Relaxed point defects in Zr3Ta2C5 (R-3m)

Each is one defect in a periodic cell, named by the atoms that it adds and removes. Nearby atoms may have rearranged, and its site needn't be the most stable one. Unless it was free, the lattice is the bulk crystal's, which may come from another functional.

One interstitial H atom (C35HTa14Zr21), relaxed in r2SCAN with the lattice free:
71
Lattice="8.1237 2.811 0.0059 1.6184 8.4513 0.004 -16.229 -18.7658 13.3362" pbc="T T T"
Zr 1.621 2.815 0.001
Zr 6.492 5.631 0.012
Zr 4.867 8.45 0.013
Zr 8.113 8.448 0.007
C 1.619 0.937 1.4
C 4.87 0.943 1.398
C -0.007 3.759 1.398
C 3.244 3.756 1.399
C 6.498 3.752 1.398
C 1.616 6.573 1.398
C 4.864 6.573 1.399
Ta -1.627 -0.932 2.635
Ta 1.627 -0.929 2.639
Ta 0 1.875 2.639
Ta 3.25 1.877 2.649
Ta 1.615 4.685 2.637
Ta 4.851 4.706 2.641
Ta 6.498 7.504 2.655
C -1.625 -2.82 3.887
C 1.626 -2.824 3.888
C -3.257 0.005 3.887
C -0.009 0.001 3.894
C 3.245 0.003 3.893
C -1.638 2.831 3.891
C 1.62 2.814 3.892
Zr 0.03 -1.929 5.248
Zr -4.877 -4.678 5.301
Zr -1.623 -4.694 5.304
Zr -3.259 -1.878 5.282
Zr 1.612 0.935 5.315
Zr -1.66 1.001 5.251
Zr 3.246 3.747 5.307
H -0.721 -0.411 6.348
C -4.87 -6.562 6.666
C -1.624 -6.572 6.676
C 0.004 -3.756 6.67
C -6.503 -3.748 6.675
C -3.243 -3.741 6.671
C -1.656 -0.952 6.685
C -4.866 -0.931 6.672
Zr -8.114 -8.438 8.039
Zr -6.493 -5.62 8.036
Zr -3.243 -5.627 8.04
Zr -4.861 -2.805 8.039
Zr -9.702 -11.235 8.131
Zr -4.877 -8.429 8.055
Zr -1.612 -2.827 8.059
C -4.858 -10.32 9.448
C -8.106 -10.314 9.46
C -9.739 -7.501 9.451
C -6.491 -7.498 9.451
C -3.242 -7.501 9.459
C -8.115 -4.683 9.458
C -4.866 -4.684 9.456
Ta -12.986 -15.007 10.691
Ta -11.365 -12.194 10.707
Ta -8.103 -12.204 10.71
Ta -9.741 -9.357 10.71
Ta -6.496 -9.387 10.696
Ta -8.108 -6.557 10.694
Ta -4.86 -6.568 10.698
C -11.364 -14.071 11.943
C -8.111 -14.074 11.945
C -9.736 -11.258 11.95
C -6.485 -11.257 11.945
C -12.985 -11.249 11.945
C -11.363 -8.436 11.943
C -8.114 -8.44 11.949
Zr -11.358 -15.946 13.338
Zr -12.991 -13.129 13.337
Zr -6.491 -7.503 13.335

One interstitial F atom (C35FTa14Zr21), relaxed in r2SCAN with the lattice free:
71
Lattice="-8.1564 -2.8255 0 14.6815 -2.8255 0 24.4692 -4.7091 13.3818" pbc="T T T"
C 1.626 -4.703 1.378
C 4.905 -4.707 1.378
C 8.16 -4.712 1.392
C 11.418 -4.719 1.378
C 0.003 -1.881 1.392
C 3.262 -1.885 1.392
C 6.527 -1.884 1.394
Ta -0.008 -3.762 2.631
Ta 3.268 -3.785 2.629
Ta 6.537 -3.762 2.631
Ta 9.803 -3.756 2.629
Ta 13.036 -3.762 2.629
Ta 16.315 -3.768 2.645
Ta 4.896 -0.954 2.631
C 11.421 -2.826 3.688
C 9.801 -5.659 3.896
C 13.037 -5.657 3.893
C 16.302 -5.657 3.896
C 6.529 -5.638 3.896
C 4.908 -2.837 3.893
C 8.162 -2.81 3.893
Zr 16.235 -7.491 5.282
Zr 11.423 -4.801 5.282
Zr 4.974 -4.662 5.282
Zr 8.173 -4.715 5.334
Zr 14.681 -4.694 5.334
Zr 17.934 -4.72 5.334
Zr 21.209 -4.71 5.31
F 11.421 -2.826 5.981
C 11.434 -6.579 6.67
C 14.689 -6.611 6.67
C 21.19 -6.589 6.67
C 16.315 -3.768 6.692
C 17.948 -6.387 6.777
C 9.61 -3.869 6.777
C 13.23 -3.872 6.777
Zr 13.065 -5.652 8.056
Zr 22.833 -5.663 8.056
Zr 26.102 -5.651 8.143
Zr 29.36 -5.669 8.068
Zr 9.777 -5.638 8.068
Zr 16.332 -5.647 8.068
Zr 19.571 -5.64 8.056
C 19.57 -7.535 9.484
C 22.833 -7.543 9.497
C 26.106 -7.529 9.484
C 14.694 -4.711 9.497
C 17.943 -4.7 9.497
C 21.209 -4.71 9.497
C 24.475 -4.716 9.484
Ta 26.098 -9.407 10.732
Ta 14.696 -6.596 10.732
Ta 17.955 -6.588 10.742
Ta 21.2 -6.603 10.732
Ta 24.462 -6.588 10.742
Ta 27.734 -6.604 10.742
Ta 30.996 -6.593 10.728
C 21.208 -8.474 11.978
C 24.474 -8.477 11.978
C 27.734 -8.474 11.974
C 30.995 -8.479 11.978
C 19.575 -5.653 11.974
C 22.843 -5.653 11.974
C 26.102 -5.651 11.985
Zr 19.573 -7.533 13.378
Zr 22.838 -7.536 13.375
Zr 26.106 -7.532 13.378
Zr 29.367 -7.536 13.375
Zr 32.627 -7.533 13.375
Zr 35.89 -7.535 13.352
Zr 24.472 -4.714 13.378

One interstitial Al atom (AlC35Ta14Zr21), relaxed in r2SCAN with the lattice free:
71
Lattice="-8.1886 -2.8366 0 14.7395 -2.8366 0 24.5658 -4.7277 13.4297" pbc="T T T"
Zr 4.913 -2.839 0.001
C 8.206 -4.736 1.348
C 11.462 -4.712 1.348
C 9.813 -1.904 1.348
C 4.876 -4.694 1.357
C 0 -1.893 1.356
C 3.326 -1.878 1.357
C 6.539 -1.944 1.357
Ta -0.028 -4.196 2.54
Ta 12.759 -3.553 2.54
Ta 16.749 -3.602 2.54
Ta 9.827 -3.784 2.636
Ta 6.519 -3.861 2.663
Ta -3.192 -3.774 2.663
Ta 3.225 -3.717 2.663
Al 14.74 -4.73 3.272
C 9.897 -5.659 3.947
C 13.126 -5.688 3.899
C 16.376 -5.648 3.899
C 8.168 -2.908 3.947
C 14.717 -2.853 3.899
C 4.913 -2.839 3.906
C 11.415 -2.786 3.947
Zr 21.3 -4.755 5.37
Zr 4.887 -4.725 5.37
Zr 8.195 -4.734 5.365
Zr 11.465 -4.722 5.365
Zr 18.032 -4.708 5.37
Zr 9.82 -1.896 5.365
Zr 14.74 -4.73 5.72
C 18.013 -6.615 6.716
C 21.287 -6.625 6.716
C 9.827 -3.784 6.714
C 19.659 -3.785 6.716
C 14.73 -6.638 6.769
C 13.092 -3.767 6.769
C 16.398 -3.784 6.769
Zr 9.831 -5.669 8.107
Zr 19.653 -5.675 8.09
Zr 22.931 -5.682 8.107
Zr 26.197 -5.675 8.107
Zr 21.29 -8.484 8.159
Zr 13.078 -5.689 8.159
Zr 16.402 -5.689 8.159
C 19.644 -7.561 9.514
C 22.938 -7.565 9.524
C 26.198 -7.558 9.524
C 14.74 -4.73 9.544
C 18.024 -4.724 9.514
C 21.291 -4.74 9.514
C 24.562 -4.738 9.524
Ta 18.033 -6.638 10.747
Ta 21.297 -6.597 10.747
Ta 24.566 -6.621 10.735
Ta 34.369 -6.627 10.747
Ta 14.742 -6.612 10.767
Ta 27.848 -6.627 10.767
Ta 31.108 -6.623 10.767
C 21.305 -8.51 11.998
C 24.564 -8.509 12.013
C 27.833 -8.5 11.998
C 31.111 -8.525 11.998
C 19.653 -5.675 11.987
C 22.932 -5.674 12.013
C 26.203 -5.678 12.013
Zr 19.7 -7.551 13.362
Zr 22.929 -7.556 13.399
Zr 26.195 -7.571 13.399
Zr 32.744 -7.614 13.362
Zr 35.994 -7.533 13.362
Zr 24.575 -4.735 13.399

One interstitial O atom (C35OTa14Zr21), relaxed in r2SCAN with the lattice free:
71
Lattice="-8.157 -2.8257 0 14.6825 -2.8257 0 24.4709 -4.7094 13.3832" pbc="T T T"
Zr 1.57 -2.873 0.029
Zr 4.895 -2.861 0.029
Zr 11.388 -2.861 0.018
Zr -4.935 -2.812 0.029
Zr -1.656 -2.84 0.018
Zr 8.123 -2.849 0.022
Zr 14.636 -2.844 0.018
C 4.865 -4.724 1.422
C 8.136 -4.727 1.419
C 11.376 -4.732 1.422
C -0.03 -1.915 1.422
C 6.49 -1.921 1.419
C 9.743 -1.898 1.419
C 3.229 -1.907 1.641
Ta -0.023 -3.792 2.687
Ta 3.226 -3.78 2.68
Ta 6.488 -3.78 2.687
Ta 9.747 -3.799 2.687
Ta 13.017 -3.791 2.685
Ta 16.29 -3.794 2.68
Ta 4.852 -0.972 2.68
C 9.754 -5.661 3.939
C 13.018 -5.667 3.926
C 16.268 -5.681 3.939
C 4.872 -2.855 3.939
C 11.391 -2.853 3.926
C 14.642 -2.851 3.926
C 8.123 -2.849 3.923
Zr 4.855 -4.731 5.339
Zr 8.124 -4.729 5.333
Zr 11.387 -4.738 5.339
Zr 14.653 -4.728 5.339
Zr 17.911 -4.732 5.346
Zr 21.177 -4.735 5.333
Zr 9.751 -1.908 5.333
C 14.649 -6.615 6.701
C 17.911 -6.616 6.709
C 21.172 -6.616 6.701
C 9.755 -3.792 6.701
C 13.017 -3.791 6.702
C 16.28 -3.79 6.709
C 19.542 -3.791 6.709
Zr 9.756 -5.67 8.07
Zr 13.014 -5.679 8.055
Zr 16.275 -5.675 8.07
Zr 19.545 -5.678 8.07
Zr 22.805 -5.674 8.067
Zr 26.066 -5.669 8.055
Zr 29.337 -5.675 8.055
C 19.541 -7.588 9.481
C 22.815 -7.551 9.464
C 26.095 -7.545 9.481
C 14.624 -4.716 9.481
C 17.911 -4.732 9.478
C 21.175 -4.745 9.464
C 24.426 -4.727 9.464
Ta 14.608 -6.621 10.735
Ta 17.888 -6.619 10.746
Ta 21.199 -6.649 10.735
Ta 24.453 -6.578 10.735
Ta 27.7 -6.616 10.69
Ta 30.972 -6.595 10.746
Ta 34.239 -6.635 10.746
C 27.696 -8.737 11.917
C 21.381 -8.385 11.917
C 25.865 -5.553 11.917
C 24.451 -8.5 11.994
C 30.955 -8.488 11.994
C 19.536 -5.686 11.994
C 22.805 -5.674 11.976
O 27.7 -6.616 12.695

One interstitial P atom (C35PTa14Zr21), relaxed in r2SCAN with the lattice free:
71
Lattice="8.1445 2.8029 0.0096 1.6152 8.4484 -0.0057 -16.2461 -18.7651 13.5143" pbc="T T T"
Zr 3.274 5.616 0.01
Zr 6.545 5.595 0.005
Zr 1.646 8.431 0.003
Zr 4.902 8.42 0.011
C 1.658 0.924 1.396
C 4.912 0.916 1.396
C 0.018 3.74 1.396
C 3.277 3.735 1.39
C 6.539 3.725 1.394
C 4.905 6.543 1.394
C 1.636 6.556 1.391
Ta -1.604 -0.946 2.625
Ta 3.292 1.865 2.627
Ta 1.61 4.689 2.645
Ta 4.897 4.666 2.63
Ta 1.661 -0.955 2.68
Ta 0.059 1.87 2.65
Ta 6.534 7.452 2.651
C -3.242 -0.008 3.784
C -1.599 -2.843 3.904
C 1.648 -2.817 3.895
C 3.269 -0.057 3.91
C 0.056 0.003 3.912
C -1.605 2.825 3.893
C 1.625 2.799 3.895
Zr -3.281 -1.951 5.171
Zr -1.576 0.996 5.168
Zr 3.19 3.784 5.203
Zr -4.861 -4.705 5.337
Zr 0.075 -1.909 5.292
Zr 1.653 0.926 5.334
Zr -1.605 -4.706 5.378
C -3.406 0.091 6.532
C -1.543 -6.587 6.747
C -6.446 -3.76 6.749
C -3.24 -3.82 6.745
C 0.04 -3.77 6.747
C -4.884 -6.853 6.77
P -1.709 -0.893 6.814
C -4.641 -0.778 6.765
Zr -8.086 -8.447 8.146
Zr -4.801 -2.866 8.144
Zr -9.612 -11.226 8.219
Zr -3.197 -5.689 8.15
Zr -6.496 -5.647 8.154
Zr -1.578 -2.94 8.233
Zr -4.855 -8.46 8.656
C -8.051 -10.335 9.601
C -9.723 -7.56 9.585
C -8.086 -4.715 9.595
C -4.832 -4.719 9.575
C -4.819 -10.403 9.683
C -6.518 -7.495 9.662
C -3.155 -7.516 9.681
Ta -12.971 -15.026 10.837
Ta -8.075 -12.228 10.84
Ta -9.732 -9.398 10.838
Ta -8.076 -6.596 10.842
Ta -11.278 -12.263 10.916
Ta -6.521 -9.443 10.924
Ta -4.822 -6.525 10.922
C -11.347 -14.094 12.13
C -8.078 -14.097 12.124
C -12.971 -11.272 12.131
C -9.705 -11.288 12.121
C -6.456 -11.293 12.123
C -11.345 -8.469 12.122
C -8.082 -8.464 12.129
Zr -14.591 -15.958 13.506
Zr -11.334 -15.974 13.474
Zr -8.097 -10.346 13.511

One interstitial B atom (BC35Ta14Zr21), relaxed in r2SCAN with the lattice free:
71
Lattice="8.1637 2.792 0.0172 1.6052 8.4553 -0.0078 -16.2469 -18.7643 13.3386" pbc="T T T"
Zr 6.528 5.626 0.015
C 1.638 0.905 1.393
C 4.855 0.932 1.356
C 0.014 3.736 1.391
C 3.233 3.745 1.374
C 6.493 3.778 1.358
C 4.915 6.575 1.382
C 1.574 6.593 1.539
Ta -2.001 -0.714 2.506
Ta 3.209 1.846 2.643
Ta -0.003 1.852 2.63
Ta 1.669 4.514 2.635
Ta -1.601 4.697 2.635
Ta 1.825 -0.921 2.651
Ta 4.854 4.759 2.664
B -0.27 -1.723 3.117
C -1.487 -2.695 3.796
C -0.043 -0.184 3.801
C -3.315 0.041 3.915
C 3.317 -0.01 3.918
C -1.61 2.828 3.884
C 1.619 2.758 3.909
C 1.745 -2.874 3.954
Zr -4.834 -4.693 5.317
Zr -1.578 -4.738 5.331
Zr -3.235 -1.88 5.311
Zr -4.88 0.937 5.313
Zr -1.616 0.925 5.313
Zr 1.673 0.906 5.332
Zr 0.089 -1.927 5.446
C -4.84 -6.591 6.681
C -1.58 -6.599 6.665
C -6.484 -3.76 6.695
C -3.205 -3.76 6.671
C 0.032 -3.783 6.716
C -4.869 -0.955 6.666
C -1.589 -0.952 6.686
Zr -8.111 -8.455 8.04
Zr -4.844 -8.468 8.04
Zr -3.219 -5.647 8.048
Zr -4.862 -2.824 8.048
Zr -9.741 -11.261 8.059
Zr -6.47 -5.644 8.068
Zr -1.593 -2.834 8.062
C -9.751 -7.51 9.443
C -8.101 -10.33 9.46
C -4.84 -10.341 9.465
C -6.483 -7.526 9.46
C -3.212 -7.528 9.457
C -8.122 -4.696 9.453
C -4.852 -4.695 9.452
Ta -11.364 -12.196 10.706
Ta -8.093 -12.225 10.711
Ta -4.852 -12.223 10.7
Ta -9.732 -9.38 10.683
Ta -6.482 -9.391 10.698
Ta -8.126 -6.559 10.692
Ta -4.832 -6.6 10.698
C -11.366 -14.061 11.938
C -13.018 -11.261 11.94
C -9.731 -11.257 11.933
C -8.115 -8.455 11.941
C -11.394 -8.443 11.916
C -8.097 -14.098 11.95
C -6.468 -11.271 11.965
Zr -14.631 -15.973 13.323
Zr -11.4 -15.932 13.271
Zr -12.991 -13.135 13.324
Zr -11.358 -10.323 13.321
Zr -8.111 -10.339 13.339
Zr -6.47 -7.514 13.329
